Relaxed crystal structures

Ba3SrF8 (I4/mmm), relaxed in r2SCAN:
{"group": "I4/mmm", "cell": {"a": 6.096, "c": 12.175}, "sites": [["Ba", "2a", 0, 0, 0], ["Ba", "4d", 0, 0.5, 0.25], ["Sr", "2b", 0, 0, 0.5], ["F", "16m", 0.2415, 0.2415, 0.3788]]}

Ba3CaF8 (I4/mmm), relaxed in r2SCAN:
{"group": "I4/mmm", "cell": {"a": 6.018, "c": 11.978}, "sites": [["Ba", "2a", 0, 0, 0], ["Ba", "4d", 0, 0.5, 0.25], ["Ca", "2b", 0, 0, 0.5], ["F", "16m", 0.2343, 0.2343, 0.382]]}

BaSrCa2F8 (I4/mmm), relaxed in r2SCAN:
{"group": "I4/mmm", "cell": {"a": 5.697, "c": 11.564}, "sites": [["Ba", "2a", 0, 0, 0], ["Ca", "4d", 0, 0.5, 0.25], ["Sr", "2b", 0, 0, 0.5], ["F", "16m", 0.2421, 0.2421, 0.3651]]}

Ba2SrCaCl8 (I4/mmm), relaxed in r2SCAN:
{"group": "I4/mmm", "cell": {"a": 7.074, "c": 14.305}, "sites": [["Sr", "2a", 0, 0, 0], ["Ba", "4d", 0, 0.5, 0.25], ["Ca", "2b", 0, 0, 0.5], ["Cl", "16m", 0.2452, 0.2452, 0.3824]]}

Li8Te3S (I4/mmm), relaxed in r2SCAN:
{"group": "I4/mmm", "cell": {"a": 6.335, "c": 12.611}, "sites": [["Te", "2a", 0, 0, 0], ["Te", "4d", 0, 0.5, 0.25], ["S", "2b", 0, 0, 0.5], ["Li", "16m", 0.235, 0.235, 0.3811]]}

Li8Te2SeS (I4/mmm), relaxed in r2SCAN:
{"group": "I4/mmm", "cell": {"a": 6.164, "c": 12.474}, "sites": [["Se", "2a", 0, 0, 0], ["Te", "4d", 0, 0.5, 0.25], ["S", "2b", 0, 0, 0.5], ["Li", "16m", 0.2445, 0.2445, 0.3848]]}

Ba2SrCaF8 (I4/mmm), relaxed in SCAN:
{"group": "I4/mmm", "cell": {"a": 5.85, "c": 11.941}, "sites": [["Sr", "2a", 0, 0, 0], ["Ba", "4d", 0, 0.5, 0.25], ["Ca", "2b", 0, 0, 0.5], ["F", "16m", 0.2429, 0.2429, 0.3859]]}

Na8OS3 (I4/mmm), relaxed in SCAN:
{"group": "I4/mmm", "cell": {"a": 6.244, "c": 12.429}, "sites": [["S", "2a", 0, 0, 0], ["S", "4d", 0, 0.5, 0.25], ["O", "2b", 0, 0, 0.5], ["Na", "16m", 0.2338, 0.2338, 0.3819]]}

K8OSe3 (I4/mmm), relaxed in SCAN:
{"group": "I4/mmm", "cell": {"a": 7.34, "c": 14.554}, "sites": [["Se", "2a", 0, 0, 0], ["Se", "4d", 0, 0.5, 0.25], ["O", "2b", 0, 0, 0.5], ["K", "16m", 0.2302, 0.2302, 0.3835]]}

Li8OS3 (I4/mmm), relaxed in r2SCAN:
{"group": "I4/mmm", "cell": {"a": 5.446, "c": 10.819}, "sites": [["S", "2a", 0, 0, 0], ["S", "4d", 0, 0.5, 0.25], ["O", "2b", 0, 0, 0.5], ["Li", "16m", 0.2304, 0.2304, 0.3832]]}
